Relaxed point defects in Mg2ZnS3 (Cc)

Each is one defect in a periodic cell, named by the atoms that it adds and removes. Nearby atoms may have rearranged, and its site needn't be the most stable one. Unless it was free, the lattice is the bulk crystal's, which may come from another functional.

Ag in place of one Mg atom (AgMg15S24Zn8, charge -1), relaxed in r2SCAN:
48
Lattice="-5.6666 5.9173 6.4257 -5.6666 -5.9173 6.4257 7.9747 5.9173 6.4317" pbc="T T T"
Mg -1.13 -0.998 3.18
S -2.303 0.998 3.97
S 1.188 2.882 3.995
Ag -5.665 -4.909 6.442
Zn -5.679 -0.945 6.449
Mg -2.271 0.986 6.402
Mg 1.161 2.903 6.426
Zn 4.586 4.934 6.442
Zn -2.23 4.969 6.458
S -3.441 -0.992 7.199
S -3.346 3.023 7.197
S 3.452 3.018 7.204
S 6.745 4.837 7.219
S 0.007 4.904 7.21
S 0.018 0.906 7.254
Mg -6.784 -2.917 9.616
Mg -3.389 -0.999 9.634
Zn 0.056 0.948 9.629
Mg -3.382 2.99 9.629
Mg 0.039 4.917 9.65
Zn -3.353 6.871 9.644
Zn 3.452 6.874 9.636
Zn -6.797 0.966 9.656
Mg 3.432 2.974 9.651
S 2.248 0.991 10.311
S -4.563 0.995 10.415
S -7.897 2.888 10.434
S -1.077 2.875 10.4
S -1.129 6.908 10.442
S 2.348 8.801 10.405
S -7.902 -0.919 10.514
S -1.097 -0.928 10.49
S -4.497 4.989 10.496
S 2.334 5.002 10.503
Mg -1.071 2.916 12.844
Mg 2.315 8.868 12.846
Mg -4.511 0.988 12.854
Mg -7.934 2.908 12.869
Zn -4.501 4.945 12.857
Mg -1.097 6.903 12.878
S -5.607 3.026 13.634
S -2.287 4.905 13.612
S -2.217 0.918 13.701
S 1.168 3.136 13.659
S 1.198 6.872 13.728
S -8.935 0.909 13.762
Mg -5.63 2.991 16.072
Mg -2.228 4.94 16.063

Ag in place of one Mg atom (AgMg15S24Zn8, charge +1, atomic moments summing to 1.4 μB), loosely relaxed in r2SCAN:
48
Lattice="-5.6666 5.9173 6.4257 -5.6666 -5.9173 6.4257 7.9747 5.9173 6.4317" pbc="T T T"
Mg -1.117 -1.005 3.204
S -2.287 0.995 3.951
S 1.188 2.894 3.996
Zn -5.62 -0.881 6.414
Mg -2.216 0.986 6.4
Mg -5.609 2.835 6.387
Mg 1.158 2.948 6.434
Zn -2.254 4.922 6.416
Zn 4.565 4.952 6.428
S -3.419 -0.976 7.192
S -3.325 3.008 7.196
S 3.466 3.038 7.23
S -0.041 4.944 7.199
S 0.082 0.917 7.302
Mg -6.772 -2.922 9.631
Mg -3.391 -0.982 9.63
Mg -3.379 2.981 9.633
Mg 0.021 4.936 9.639
Zn 3.464 6.878 9.628
Zn -6.786 0.966 9.653
Zn -0.017 0.954 9.659
Mg 3.438 3.03 9.673
Zn -3.404 6.871 9.706
S -4.568 0.998 10.407
S 2.223 0.992 10.404
S -7.9 2.881 10.41
S -1.069 2.892 10.412
S -1.178 6.915 10.411
S 2.334 8.776 10.399
S -7.905 -0.918 10.491
S -1.091 -0.934 10.503
S -4.497 4.98 10.511
S 2.32 5.029 10.495
Mg -4.498 0.999 12.84
Mg -7.931 2.947 12.839
Mg -1.079 2.931 12.842
Ag 2.244 0.973 12.912
Zn -4.501 4.929 12.877
Mg -1.12 6.911 12.862
S -5.621 3.017 13.629
S 1.263 3.129 13.599
S -2.283 4.915 13.647
S 1.145 10.709 13.59
S -9.024 0.896 13.744
S -2.184 0.923 13.7
S 1.175 6.84 13.726
Mg -5.639 2.982 16.061
Mg -2.227 4.887 16.092

Ag in place of one Mg atom (AgMg15S24Zn8, charge +3), relaxed in r2SCAN:
48
Lattice="-5.6666 5.9173 6.4257 -5.6666 -5.9173 6.4257 7.9747 5.9173 6.4317" pbc="T T T"
Mg -1.064 -1.025 3.169
S -2.258 0.97 3.856
S 1.158 2.897 4.007
Zn -5.571 -0.868 6.322
Mg -2.261 0.976 6.304
Mg -5.538 2.807 6.314
Zn -2.139 4.839 6.297
Zn 4.44 4.796 6.402
Mg 1.062 2.974 6.46
S -3.415 -1.006 7.128
S -3.289 3.025 7.136
S -0.015 5.019 7.181
S -0.015 0.931 7.289
S 3.346 2.964 7.282
Zn -0.592 0.95 9.476
Mg -6.767 -2.933 9.574
Mg -3.401 -1.037 9.564
Zn -6.655 0.954 9.58
Mg -3.364 3.024 9.567
Mg 0.023 4.955 9.594
Zn 3.504 6.879 9.565
Mg 3.612 3.222 9.662
Zn -3.395 6.88 10.164
S -4.467 0.998 10.339
S -7.793 2.848 10.343
S -7.795 -0.91 10.416
S -1.07 2.938 10.428
S 2.319 5.055 10.435
S 2.352 8.755 10.35
S -1.107 -0.998 10.483
S -1.161 6.907 10.451
S -4.492 4.955 10.554
S 3.125 0.989 11.881
Mg -7.833 3.007 12.749
Mg -4.421 1.003 12.762
Mg -1.289 3.147 12.852
Zn -4.564 4.936 12.942
Mg -1.084 6.939 12.904
Ag 1.109 0.994 13.197
S -9.075 0.885 13.307
S -2.054 0.937 13.642
S -5.579 2.972 13.613
S 1.05 3.32 13.567
S 1.001 10.516 13.575
S 1.222 6.84 13.678
S -2.395 5.085 13.795
Mg -5.622 2.946 16.025
Mg -2.103 4.797 16.187

Ag in place of one Mg atom (AgMg15S24Zn8, atomic moments summing to 0.7 μB), relaxed in r2SCAN:
48
Lattice="-5.6666 5.9173 6.4257 -5.6666 -5.9173 6.4257 7.9747 5.9173 6.4317" pbc="T T T"
Mg -1.112 -1.012 3.18
S -2.289 0.99 3.934
S 1.184 2.885 4.003
Ag -5.662 -4.948 6.431
Zn -5.637 -0.901 6.417
Mg -2.241 0.977 6.376
Mg -5.625 2.854 6.389
Mg 1.158 2.925 6.435
Zn 4.589 4.926 6.423
Zn -2.257 4.942 6.451
S -3.427 -0.987 7.19
S -3.336 2.999 7.191
S 3.46 3.022 7.237
S 6.806 4.795 7.163
S -0.027 4.92 7.208
S 0.039 0.906 7.254
Mg -6.77 -2.921 9.608
Mg -3.4 -0.998 9.628
Zn -0.031 0.943 9.605
Mg -3.392 2.977 9.628
Mg 0.022 4.922 9.646
Zn 3.463 6.874 9.616
Zn -6.799 0.96 9.664
Mg 3.413 2.991 9.681
Zn -3.358 6.865 9.719
S -4.574 0.988 10.413
S 2.162 0.986 10.365
S -7.911 2.88 10.426
S -1.088 2.88 10.4
S 2.335 8.776 10.396
S -7.92 -0.926 10.506
S -1.109 -0.943 10.49
S -4.499 4.973 10.512
S 2.324 5.019 10.489
S -1.14 6.904 10.457
Mg -4.501 0.982 12.849
Mg -1.067 2.918 12.835
Mg -7.946 2.908 12.867
Zn -4.506 4.922 12.872
Mg -1.112 6.897 12.888
S -5.623 3.005 13.633
S 1.244 3.123 13.596
S -2.287 4.897 13.648
S -2.188 0.907 13.687
S 1.183 6.842 13.737
S -8.995 0.894 13.81
Mg -5.643 2.975 16.068
Mg -2.252 4.913 16.095

Ag in place of one Mg atom (AgMg15S24Zn8, charge +2, atomic moments summing to 0.7 μB), loosely relaxed in r2SCAN:
48
Lattice="-5.6666 5.9173 6.4257 -5.6666 -5.9173 6.4257 7.9747 5.9173 6.4317" pbc="T T T"
Mg -1.057 -0.951 3.127
S -2.298 0.977 3.902
S 1.176 2.882 4.047
Zn -2.177 4.867 6.236
Mg -2.292 0.989 6.339
Mg -5.582 2.863 6.346
Mg 1.073 2.98 6.508
Zn 4.42 4.858 6.488
S 6.653 4.662 7.149
S -3.429 -1.01 7.154
S -3.311 3.055 7.152
S -0.079 4.997 7.205
S -0.024 0.927 7.311
S 3.355 2.955 7.333
Mg -6.734 -3.007 9.541
Zn -0.58 0.936 9.509
Mg -3.403 -1.041 9.591
Zn -6.646 0.959 9.574
Mg -3.372 3.034 9.587
Mg 0.047 4.929 9.626
Zn 3.457 6.88 9.578
Mg 3.613 3.09 9.754
S -7.713 2.906 10.307
Zn -3.343 6.883 10.252
S -7.718 -0.968 10.361
S -4.463 1 10.366
S -1.081 2.924 10.45
S 2.363 8.79 10.374
S -1.124 -0.993 10.531
S 2.343 5.012 10.459
S -1.11 6.906 10.483
S -4.489 4.979 10.571
S 3.174 0.979 11.394
Mg -7.855 3.019 12.702
Mg -4.507 1 12.796
Zn 2.367 5.052 12.787
Mg -1.257 3.042 12.897
Mg -1.075 6.929 12.947
S -9.163 0.912 13.01
Zn -4.566 4.922 12.967
Ag 1.335 1.015 13.063
S -5.636 2.988 13.647
S 1.067 3.296 13.578
S -2.216 0.924 13.67
S 1.235 6.865 13.679
S -2.38 5.034 13.773
Mg -5.611 2.977 16.064
Mg -2.065 4.833 16.184

C in place of one S atom (CMg16S23Zn8, charge +2, atomic moments summing to 1 μB), loosely relaxed in r2SCAN:
48
Lattice="-5.6666 5.9173 6.4257 -5.6666 -5.9173 6.4257 7.9747 5.9173 6.4317" pbc="T T T"
Mg -1.094 -1.015 3.326
Mg -1.283 2.894 3.343
S 1.077 2.837 3.935
S -2.413 0.878 4.14
Mg 1.211 3.054 6.34
Mg -5.625 -4.913 6.446
Zn -2.265 4.955 6.446
Mg -5.614 2.922 6.455
Mg -2.131 0.896 6.58
S 0.242 1 7.121
Zn 4.636 4.961 7.126
S -3.305 2.966 7.199
S -0.043 4.934 7.193
S 3.464 3.052 7.287
S 6.87 4.927 7.297
C -2.294 -0.983 7.938
Mg -3.954 -1.017 9.425
S -1.428 -0.921 9.386
Zn 0.114 1.173 9.398
Mg -3.39 2.979 9.614
Mg -0.08 4.928 9.612
Zn -3.389 6.874 9.603
Mg 3.361 2.928 9.747
Zn -6.922 1.004 9.784
Zn 3.365 6.915 9.778
S 2.155 0.926 10.445
S -4.656 1.025 10.364
S -1.092 2.84 10.423
S -1.185 6.957 10.416
S -7.968 -0.936 10.525
S -7.984 2.942 10.549
S -4.447 4.993 10.466
S 2.223 4.981 10.53
S 2.267 8.844 10.462
Zn 1.659 4.978 12.716
Mg -4.46 0.905 12.784
Zn -4.355 4.964 12.802
Mg -1.086 2.878 12.864
Mg -1.112 6.97 12.852
Mg -7.772 3.028 13
S -5.406 2.991 13.495
S -2.176 4.923 13.614
S -8.99 0.991 13.695
S 1.215 3.006 13.726
S -2.216 0.931 13.814
S 1.173 6.893 13.799
Mg -5.585 2.852 15.878
Mg -2.258 4.917 16.044

C in place of one S atom (CMg16S23Zn8, charge +4), loosely relaxed in r2SCAN:
48
Lattice="-5.6666 5.9173 6.4257 -5.6666 -5.9173 6.4257 7.9747 5.9173 6.4317" pbc="T T T"
Mg -1.138 -0.839 3.202
Mg -1.114 2.893 3.298
S -2.406 1.033 4.06
S 1.13 2.911 4.122
Mg -2.014 -2.545 6.286
Zn -5.653 -0.926 6.446
Mg -2.364 1.025 6.482
Zn 4.445 4.951 6.521
Mg 1.065 2.96 6.572
Zn -2.25 4.829 6.629
S 3.394 2.991 7.247
S 6.691 4.893 7.232
S -3.487 -1.001 7.278
S -0.04 0.901 7.314
S -3.415 3.051 7.346
S -0.116 4.973 7.27
Zn -0.581 0.919 9.498
Zn -6.526 1.278 9.451
Mg 3.654 3.232 9.587
Mg -3.398 -1.038 9.707
Mg 0.025 4.903 9.703
Zn 3.369 6.876 9.678
Mg -0.006 8.896 9.696
Mg -3.358 3.021 9.783
S -7.995 -0.763 10.043
S -7.754 2.977 10.379
Zn -3.377 6.909 10.365
S -1.149 6.9 10.449
S 2.304 8.819 10.429
S -4.523 0.983 10.458
S -1.031 2.866 10.513
S -4.555 5.009 10.528
S -1.11 -0.964 10.589
S 2.313 4.958 10.552
C -8.753 -0.213 11.484
Mg 2.322 8.923 12.833
Mg -4.542 0.991 12.883
Mg -1.194 2.925 12.941
Zn -4.599 4.925 12.882
Mg -1.063 6.951 12.891
Mg 1.875 1.044 13.036
S -2.371 4.986 13.486
S 1.239 6.902 13.647
S -5.6 3.008 13.707
S 1.128 3.147 13.74
S -2.273 0.915 13.772
Mg -2.437 4.804 15.809
S -2.186 6.634 17.619

C in place of one S atom (CMg16S23Zn8, charge +1, atomic moments summing to 0.5 μB), loosely relaxed in r2SCAN:
48
Lattice="-5.6666 5.9173 6.4257 -5.6666 -5.9173 6.4257 7.9747 5.9173 6.4317" pbc="T T T"
Mg -1.301 -0.951 3.22
Mg -0.857 2.689 3.315
S -2.446 1.001 4.023
C 1.008 1.495 4.174
Mg 1.104 2.578 6.206
Zn -2.116 4.899 6.319
Mg -5.628 -4.959 6.41
Mg -2.334 1.036 6.424
Mg -5.659 2.942 6.45
Zn 4.53 4.924 6.517
S 0.107 4.76 7.011
S 3.394 2.951 7.091
S -3.467 -1.004 7.24
S 6.78 4.925 7.237
S -3.351 3.122 7.271
S -0.118 0.896 7.489
Zn -3.161 7.23 9.33
Mg -3.034 -0.215 9.446
Mg 3.409 2.949 9.549
Mg 0.1 4.858 9.485
Zn -6.77 0.949 9.585
Mg -3.371 3.402 9.703
Zn 3.333 6.889 9.666
Zn 0.074 1.001 9.812
S -1.079 6.873 10.285
S -7.68 -1.062 10.403
S 2.314 0.949 10.417
S -4.565 1.337 10.401
S -7.922 2.862 10.35
S 2.346 8.854 10.446
S -1.087 2.955 10.49
S 2.324 4.941 10.491
S -1.076 -0.926 10.579
S -4.756 5.573 10.754
Mg -4.494 0.972 12.829
Mg -7.894 2.979 12.773
Mg -1.096 6.872 12.754
Mg -1.048 2.93 12.948
Zn 2.278 4.92 12.86
Zn -4.592 4.998 13.11
S -8.928 0.898 13.528
S -5.621 3.002 13.634
S -2.305 4.93 13.628
S -2.224 0.921 13.737
S 1.297 2.97 13.724
S 1.19 6.826 13.666
Mg -5.6 3.017 16.066
Mg -2.086 4.889 16.069

C in place of one S atom (CMg16S23Zn8, charge +3, atomic moments summing to 0.5 μB), loosely relaxed in r2SCAN:
48
Lattice="-5.6666 5.9173 6.4257 -5.6666 -5.9173 6.4257 7.9747 5.9173 6.4317" pbc="T T T"
Mg -1.1 -0.795 3.185
Mg -1.182 3.006 3.338
S -2.386 1.056 4.056
S 1.105 2.914 4.135
Mg -2.057 -2.722 6.228
Mg -5.629 3.022 6.389
Mg -2.373 0.974 6.476
Zn 4.452 4.921 6.539
Mg 1.059 2.973 6.59
Zn -2.356 4.9 6.642
S -3.473 -1.092 7.237
S 6.711 4.922 7.212
S -0.049 0.901 7.324
S -3.396 3.021 7.346
S 3.393 2.979 7.285
S -0.164 4.968 7.266
Zn -6.549 1.181 9.443
Zn -0.579 0.914 9.513
Mg -3.401 -1.06 9.677
Mg 3.666 3.053 9.677
Mg 0.038 4.906 9.693
Zn 3.393 6.834 9.676
Mg 0.027 8.895 9.686
Mg -3.355 3.015 9.774
S -7.949 -0.645 10.141
S -7.67 3.012 10.306
S -4.49 0.972 10.437
Zn -3.369 6.928 10.385
S 2.336 8.8 10.41
S -1.021 2.87 10.533
S 2.339 4.906 10.509
S -1.136 6.907 10.469
S -1.115 -0.983 10.584
S -4.523 5.016 10.551
C -8.788 0.009 11.576
Zn 2.318 4.97 12.835
Mg -4.551 0.957 12.864
Mg 1.784 1.082 12.883
Zn -4.604 4.915 12.913
Mg -1.047 6.942 12.922
Mg -1.214 2.948 12.97
S -2.382 4.994 13.552
S 1.281 6.905 13.597
S -5.62 2.983 13.691
S -2.274 0.902 13.761
S 1.107 3.158 13.757
Mg -2.326 4.825 15.907
S -2.303 6.768 17.5

C in place of one S atom (CMg32S47Zn16, charge -2), relaxed in r2SCAN:
96
Lattice="4.5126 0 -12.8544 -13.6413 0 -0.0059 -6.8207 11.8346 -0.003" pbc="T T T"
Mg 1.13 2.91 -12.854
Mg -5.716 6.891 -12.855
Mg -2.361 0.981 -12.837
Mg -5.858 2.67 -12.755
Zn -9.098 4.919 -12.816
Zn -2.309 4.938 -12.832
Mg -12.546 6.931 -12.849
Mg -9.141 8.864 -12.839
Mg -2.267 8.879 -12.831
Zn -5.684 10.885 -12.837
Mg -8.822 0.989 -12.744
Zn -12.752 11.258 -12.693
C -6.863 0.995 -12.069
S -10.219 3.004 -12.086
S -3.435 3.04 -12.089
S -6.877 4.907 -12.096
S -0.07 4.912 -12.093
S -6.809 8.944 -12.091
S -13.614 8.957 -12.092
S -10.333 10.827 -12.091
S -3.48 10.868 -12.095
S -0.028 0.924 -11.999
S -10.234 6.828 -11.998
S -3.41 6.854 -11.999
Zn -6.846 0.975 -10.14
Mg -10.21 2.988 -9.656
Mg -3.456 2.954 -9.66
Mg -6.862 4.893 -9.663
Mg -0.025 4.93 -9.655
Mg -13.674 8.945 -9.677
Mg -6.837 8.912 -9.657
Mg -10.279 10.88 -9.674
Mg -3.389 10.858 -9.661
Zn -0.016 0.964 -9.635
Zn -10.254 6.889 -9.637
Zn -3.43 6.88 -9.635
S -4.64 0.997 -8.872
S 2.203 0.999 -8.868
S -7.931 2.876 -8.871
S -1.127 2.897 -8.865
S -8.023 6.915 -8.878
S -1.202 6.917 -8.87
S -11.355 8.816 -8.865
S -4.53 8.82 -8.865
S -11.368 4.991 -8.785
S -4.546 4.993 -8.787
S -14.757 10.939 -8.803
S -7.958 10.91 -8.783
Mg -4.577 0.992 -6.465
Mg -7.964 2.922 -6.464
Zn -14.791 10.882 -6.483
Mg -11.373 0.994 -6.436
Mg -1.145 2.919 -6.43
Zn -11.375 4.948 -6.424
Zn -4.556 4.955 -6.43
Mg -14.796 6.914 -6.441
Mg -7.974 6.9 -6.44
Mg -11.381 8.857 -6.435
Mg -4.548 8.859 -6.428
Zn -7.963 10.879 -6.426
S -2.33 4.919 -5.657
S -15.885 8.946 -5.651
S -9.066 8.944 -5.655
S -12.573 10.84 -5.653
S -9.08 0.929 -5.576
S -2.274 0.923 -5.569
S -12.482 3.025 -5.636
S -5.66 3.036 -5.644
S -9.154 4.919 -5.65
S -12.493 6.84 -5.575
S -5.672 6.848 -5.573
S -5.746 10.845 -5.648
Zn -9.13 0.948 -3.2
Zn -2.242 0.952 -3.197
Mg -12.492 2.965 -3.176
Mg -5.695 2.989 -3.207
Mg -9.109 4.907 -3.2
Mg -2.272 4.918 -3.209
Zn -12.504 6.879 -3.205
Zn -5.68 6.89 -3.202
Mg -15.93 8.934 -3.203
Mg -9.089 8.92 -3.212
Mg -12.527 10.848 -3.212
Mg -5.663 10.868 -3.184
S -10.274 6.92 -2.451
S -6.88 1 -2.439
S -0.057 0.992 -2.405
S -10.189 2.888 -2.42
S -3.38 2.88 -2.445
S -13.616 4.995 -2.353
S -6.799 5.008 -2.355
S -3.454 6.907 -2.444
S -13.612 8.798 -2.435
S -6.786 8.814 -2.434
S -10.223 10.915 -2.357
S -17.028 10.912 -2.347

C in place of one S atom (CMg32S47Zn16, atomic moments summing to 1 μB), relaxed in r2SCAN:
96
Lattice="4.5126 0 -12.8544 -13.6413 0 -0.0059 -6.8207 11.8346 -0.003" pbc="T T T"
Mg 1.155 2.91 -12.854
Mg -5.732 6.862 -12.85
Mg -2.297 8.825 -12.854
Zn -5.683 10.876 -12.853
Mg -8.967 0.94 -12.785
Mg -5.748 2.756 -12.773
Zn -9.119 4.946 -12.844
Zn -2.306 4.932 -12.846
S -10.156 2.976 -12.078
S -3.423 2.99 -12.071
S -6.892 4.828 -12.082
S -0.064 4.918 -12.092
S -6.814 8.94 -12.087
S -13.631 9.026 -12.109
S -3.449 10.842 -12.074
S -10.381 10.865 -12.12
S 0.009 0.918 -11.992
S -10.237 6.835 -11.999
S -3.422 6.82 -11.994
C -6.755 0.795 -11.888
Zn -6.896 1.054 -9.863
Mg -13.667 8.952 -9.669
Mg -10.293 10.873 -9.68
Zn -0.023 0.963 -9.63
Mg -10.252 2.999 -9.635
Mg -3.429 2.986 -9.634
Mg -6.855 4.933 -9.637
Mg -0.033 4.941 -9.648
Zn -10.255 6.882 -9.635
Zn -3.433 6.878 -9.63
Mg -6.855 8.918 -9.644
Mg -3.43 10.845 -9.626
S -4.676 1.019 -8.92
S 2.196 1.001 -8.862
S -7.952 2.905 -8.859
S -1.12 2.897 -8.858
S -8.036 6.918 -8.863
S -1.206 6.942 -8.885
S -11.356 8.816 -8.88
S -4.542 8.809 -8.868
S -11.377 4.998 -8.777
S -4.549 4.995 -8.778
S -7.987 10.922 -8.791
S -14.765 10.972 -8.827
Mg -4.571 0.993 -6.474
Zn -14.777 10.894 -6.462
Mg -11.388 0.989 -6.429
Mg -7.96 2.921 -6.428
Mg -1.149 2.928 -6.421
Zn -11.38 4.948 -6.413
Zn -4.555 4.956 -6.418
Mg -14.792 6.919 -6.448
Mg -7.984 6.892 -6.418
Mg -11.382 8.845 -6.444
Mg -4.562 8.845 -6.431
Zn -7.978 10.868 -6.426
S -5.65 3.025 -5.656
S -2.332 4.931 -5.66
S -9.077 8.937 -5.65
S -15.887 8.963 -5.677
S -12.562 10.844 -5.677
S -5.759 10.837 -5.661
S -9.086 0.927 -5.576
S -2.266 0.92 -5.563
S -12.485 3.02 -5.634
S -9.165 4.9 -5.63
S -12.495 6.841 -5.574
S -5.677 6.84 -5.567
Zn -2.245 0.945 -3.192
Zn -9.091 0.955 -3.218
Mg -12.509 2.978 -3.194
Mg -5.665 2.983 -3.217
Mg -9.118 4.884 -3.177
Mg -2.281 4.929 -3.217
Zn -12.505 6.874 -3.211
Zn -5.687 6.869 -3.205
Mg -15.91 8.915 -3.229
Mg -9.101 8.885 -3.212
Mg -12.507 10.846 -3.233
Mg -5.693 10.831 -3.223
S -6.867 0.998 -2.452
S -3.462 6.921 -2.451
S -0.021 0.98 -2.379
S -10.216 2.838 -2.367
S -3.353 2.876 -2.438
S -13.626 4.991 -2.351
S -6.805 4.976 -2.352
S -10.289 6.89 -2.436
S -13.602 8.806 -2.449
S -6.791 8.792 -2.441
S -17.038 10.913 -2.383
S -10.205 10.902 -2.36
Mg -6.807 0.97 -0.008
Mg -17.058 6.949 -0.011
Mg -13.66 8.87 -0.008
Zn -17.175 11.095 -0.023

C in place of one S atom (CMg32S47Zn16, charge -1, atomic moments summing to 0.5 μB), relaxed in r2SCAN:
96
Lattice="4.5126 0 -12.8544 -13.6413 0 -0.0059 -6.8207 11.8346 -0.003" pbc="T T T"
Mg -12.556 6.927 -12.856
Mg -5.713 6.872 -12.855
Mg -9.12 8.87 -12.85
Mg -2.338 0.983 -12.844
Mg -8.826 1.07 -12.795
Mg -5.928 2.695 -12.803
Mg 1.14 2.909 -12.849
Zn -2.346 4.9 -12.835
Zn -9.12 4.958 -12.835
Mg -2.278 8.87 -12.84
Zn -5.64 10.886 -12.835
Zn -12.669 11.132 -12.68
S -10.196 3.019 -12.088
S -3.516 2.993 -12.099
S -6.899 4.883 -12.099
S -0.096 4.901 -12.096
S -6.779 8.945 -12.089
S -13.618 8.972 -12.089
S -10.323 10.833 -12.089
S -3.403 10.915 -12.098
C -6.812 0.88 -11.972
S -0.007 0.916 -11.999
S -3.409 6.841 -11.999
S -10.242 6.851 -11.999
Zn -6.83 0.919 -9.988
Mg -10.209 2.987 -9.652
Mg -3.462 2.965 -9.662
Mg -6.864 4.892 -9.657
Mg -0.031 4.923 -9.654
Mg -13.669 8.933 -9.662
Mg -6.831 8.911 -9.651
Mg -10.273 10.868 -9.663
Mg -3.398 10.864 -9.659
Zn -0.017 0.961 -9.637
Zn -10.248 6.876 -9.636
Zn -3.429 6.876 -9.636
S -4.646 0.997 -8.881
S 2.202 1.004 -8.871
S -7.92 2.854 -8.879
S -1.137 2.888 -8.878
S -8.019 6.912 -8.877
S -1.203 6.916 -8.871
S -11.35 8.803 -8.873
S -4.519 8.819 -8.876
S -11.37 4.984 -8.791
S -4.554 4.994 -8.784
S -14.762 10.934 -8.797
S -7.959 10.908 -8.786
Mg -4.57 0.989 -6.46
Mg -7.96 2.911 -6.464
Zn -14.783 10.881 -6.452
Mg -11.375 0.987 -6.438
Mg -1.154 2.921 -6.44
Zn -11.372 4.955 -6.427
Zn -4.555 4.955 -6.424
Mg -14.792 6.913 -6.438
Mg -7.974 6.896 -6.435
Mg -11.38 8.852 -6.442
Mg -4.549 8.856 -6.434
Zn -7.962 10.867 -6.425
S -12.485 3.028 -5.666
S -9.153 4.908 -5.65
S -2.33 4.921 -5.656
S -9.07 8.938 -5.653
S -9.083 0.922 -5.567
S -2.262 0.915 -5.565
S -5.655 3.03 -5.65
S -12.49 6.842 -5.573
S -5.67 6.847 -5.571
S -15.885 8.948 -5.647
S -12.563 10.838 -5.65
S -5.745 10.841 -5.646
Zn -9.129 0.941 -3.194
Zn -2.241 0.957 -3.191
Mg -12.498 2.979 -3.223
Mg -5.681 2.982 -3.213
Mg -9.113 4.899 -3.197
Mg -2.276 4.928 -3.212
Zn -12.507 6.874 -3.207
Zn -5.691 6.875 -3.201
Mg -15.922 8.934 -3.194
Mg -9.083 8.905 -3.212
Mg -12.507 10.857 -3.208
Mg -5.657 10.864 -3.19
S -6.882 1.003 -2.44
S -0.036 1.006 -2.409
S -10.212 2.876 -2.41
S -3.366 2.886 -2.436
S -13.619 4.987 -2.358
S -10.282 6.91 -2.447
S -3.467 6.913 -2.444
S -13.595 8.807 -2.44
S -6.778 8.81 -2.436
S -10.197 10.91 -2.35
S -6.807 4.982 -2.35
S -17.026 10.906 -2.316
